Relaxed structures: Mg2Y2Cu2As3P

In Mg2Y2Cu2As3P, every Mg atom was replaced by Zn or Sn. Each began in the structure of Mg2Y2Cu2As3P, and the atoms and the lattice relaxed within its symmetry.

Mg2Y2Cu2As3P (Cm), relaxed in r2SCAN+D3(BJ):
{"group": "Cm", "cell": {"a": 15.253, "b": 4.108, "c": 7.113, "beta": 117.78}, "sites": [["As", "2a", 0.1331, 0.5, 0.2992], ["As", "2a", 0.3871, 0, 0.7211], ["As", "2a", 0.3871, 0.5, 0.2198], ["Cu", "2a", 0.3275, 0, 0.9952], ["Cu", "2a", 0.3318, 0.5, 0.4978], ["Mg", "2a", 0.1996, 0.5, 0.0265], ["Mg", "2a", 0.2002, 0, 0.5398], ["P", "2a", 0.1321, 0, 0.7994], ["Y", "2a", 0.0025, 0.5, 0.5042], ["Y", "2a", 0.0025, 0, 0.0005]]}

Mg2Y2Cu2As3P (Cm), relaxed in HISS:
{"group": "Cm", "cell": {"a": 15.415, "b": 4.135, "c": 7.163, "beta": 117.67}, "sites": [["As", "2a", 0.1312, 0.5, 0.2974], ["As", "2a", 0.3871, 0, 0.7209], ["As", "2a", 0.3872, 0.5, 0.2201], ["Cu", "2a", 0.3315, 0.5, 0.4975], ["Cu", "2a", 0.3335, 0, 0.0009], ["Mg", "2a", 0.1997, 0.5, 0.0254], ["Mg", "2a", 0.2002, 0, 0.5412], ["P", "2a", 0.1284, 0, 0.7955], ["Y", "2a", 0.002, 0.5, 0.5043], ["Y", "2a", 0.0025, 0, 0.0002]]}

Zn2Y2Cu2As3P (Cm), relaxed in PBEsol:
{"group": "Cm", "cell": {"a": 14.88, "b": 4.027, "c": 6.969, "beta": 117.93}, "sites": [["As", "2a", 0.1393, 0.5, 0.3056], ["As", "2a", 0.3837, 0.5, 0.2154], ["As", "2a", 0.384, 0, 0.7189], ["Cu", "2a", 0.323, 0, 0.9904], ["Cu", "2a", 0.3339, 0.5, 0.5002], ["P", "2a", 0.1367, 0, 0.8039], ["Y", "2a", 0.0051, 0.5, 0.5065], ["Y", "2a", 0.0052, 0, 0.0031], ["Zn", "2a", 0.1959, 0.5, 0.0197], ["Zn", "2a", 0.1966, 0, 0.5396]]}

Zn2Y2Cu2As3P (Cm), relaxed in r2SCAN+D3(BJ):
{"group": "Cm", "cell": {"a": 14.956, "b": 4.036, "c": 6.987, "beta": 117.77}, "sites": [["As", "2a", 0.1391, 0.5, 0.3051], ["As", "2a", 0.3837, 0.5, 0.216], ["As", "2a", 0.3842, 0, 0.7192], ["Cu", "2a", 0.3221, 0, 0.9899], ["Cu", "2a", 0.3325, 0.5, 0.4994], ["P", "2a", 0.1373, 0, 0.8039], ["Y", "2a", 0.0046, 0.5, 0.5059], ["Y", "2a", 0.0048, 0, 0.0032], ["Zn", "2a", 0.1971, 0.5, 0.0211], ["Zn", "2a", 0.198, 0, 0.5398]]}

Zn2Y2Cu2As3P (Cm), relaxed in HISS:
{"group": "Cm", "cell": {"a": 15.074, "b": 4.07, "c": 7.05, "beta": 117.81}, "sites": [["As", "2a", 0.1371, 0.5, 0.3033], ["As", "2a", 0.3847, 0.5, 0.2171], ["As", "2a", 0.3849, 0, 0.7197], ["Cu", "2a", 0.3235, 0, 0.9915], ["Cu", "2a", 0.3316, 0.5, 0.498], ["P", "2a", 0.1357, 0, 0.8022], ["Y", "2a", 0.0041, 0.5, 0.5054], ["Y", "2a", 0.0043, 0, 0.0027], ["Zn", "2a", 0.1985, 0.5, 0.0235], ["Zn", "2a", 0.199, 0, 0.5399]]}

Zn2Y2Cu2As3P (Cm), relaxed in HSE06:
{"group": "Cm", "cell": {"a": 15.101, "b": 4.081, "c": 7.067, "beta": 117.87}, "sites": [["As", "2a", 0.137, 0.5, 0.3032], ["As", "2a", 0.385, 0.5, 0.2173], ["As", "2a", 0.3852, 0, 0.7198], ["Cu", "2a", 0.3237, 0, 0.9915], ["Cu", "2a", 0.3319, 0.5, 0.4981], ["P", "2a", 0.1356, 0, 0.8023], ["Y", "2a", 0.0041, 0.5, 0.5056], ["Y", "2a", 0.0043, 0, 0.0025], ["Zn", "2a", 0.1981, 0.5, 0.0232], ["Zn", "2a", 0.1985, 0, 0.5399]]}

Sn2Y2Cu2As3P (Cm), relaxed in PBEsol:
{"group": "Cm", "cell": {"a": 15.632, "b": 4.062, "c": 7.0, "beta": 98.49}, "sites": [["As", "2a", 0.1108, 0, 0.3632], ["As", "2a", 0.1158, 0.5, 0.8646], ["As", "2a", 0.3899, 0, 0.123], ["Cu", "2a", 0.1343, 0.5, 0.2058], ["Cu", "2a", 0.1374, 0, 0.7049], ["P", "2a", 0.3923, 0.5, 0.6246], ["Sn", "2a", 0.299, 0.5, 0.2686], ["Sn", "2a", 0.3024, 0, 0.7508], ["Y", "2a", 0.0069, 0.5, 0.4994], ["Y", "2a", 0.0077, 0, 0.9917]]}

Sn2Y2Cu2As3P (Cm), relaxed in r2SCAN+D3(BJ):
{"group": "Cm", "cell": {"a": 15.825, "b": 4.062, "c": 7.007, "beta": 98.35}, "sites": [["As", "2a", 0.1113, 0.5, 0.8773], ["As", "2a", 0.3861, 0, 0.1362], ["As", "2a", 0.3908, 0.5, 0.6376], ["Cu", "2a", 0.3606, 0.5, 0.2952], ["Cu", "2a", 0.3628, 0, 0.7935], ["P", "2a", 0.1091, 0, 0.3753], ["Sn", "2a", 0.198, 0.5, 0.2476], ["Sn", "2a", 0.2005, 0, 0.7318], ["Y", "2a", 0.4915, 0.5, 0.0077], ["Y", "2a", 0.4926, 0, 0.5013]]}

Sn2Y2Cu2As3P (Cm), relaxed in HISS:
{"group": "Cm", "cell": {"a": 16.063, "b": 4.068, "c": 7.038, "beta": 98.37}, "sites": [["As", "2a", 0.1057, 0, 0.3615], ["As", "2a", 0.1103, 0.5, 0.8629], ["As", "2a", 0.3884, 0, 0.1221], ["Cu", "2a", 0.1384, 0.5, 0.2074], ["Cu", "2a", 0.1404, 0, 0.7049], ["P", "2a", 0.3904, 0.5, 0.6237], ["Sn", "2a", 0.3016, 0.5, 0.269], ["Sn", "2a", 0.3039, 0, 0.7531], ["Y", "2a", 0.0081, 0.5, 0.4991], ["Y", "2a", 0.0093, 0, 0.9928]]}

Sn2Y2Cu2As3P (Cm), relaxed in HSE06:
{"group": "Cm", "cell": {"a": 16.02, "b": 4.085, "c": 7.066, "beta": 98.4}, "sites": [["As", "2a", 0.1068, 0, 0.3618], ["As", "2a", 0.1114, 0.5, 0.8632], ["As", "2a", 0.3894, 0, 0.1226], ["Cu", "2a", 0.137, 0.5, 0.2067], ["Cu", "2a", 0.1392, 0, 0.7045], ["P", "2a", 0.3916, 0.5, 0.6242], ["Sn", "2a", 0.3012, 0.5, 0.269], ["Sn", "2a", 0.3036, 0, 0.7532], ["Y", "2a", 0.0076, 0.5, 0.499], ["Y", "2a", 0.0088, 0, 0.9924]]}
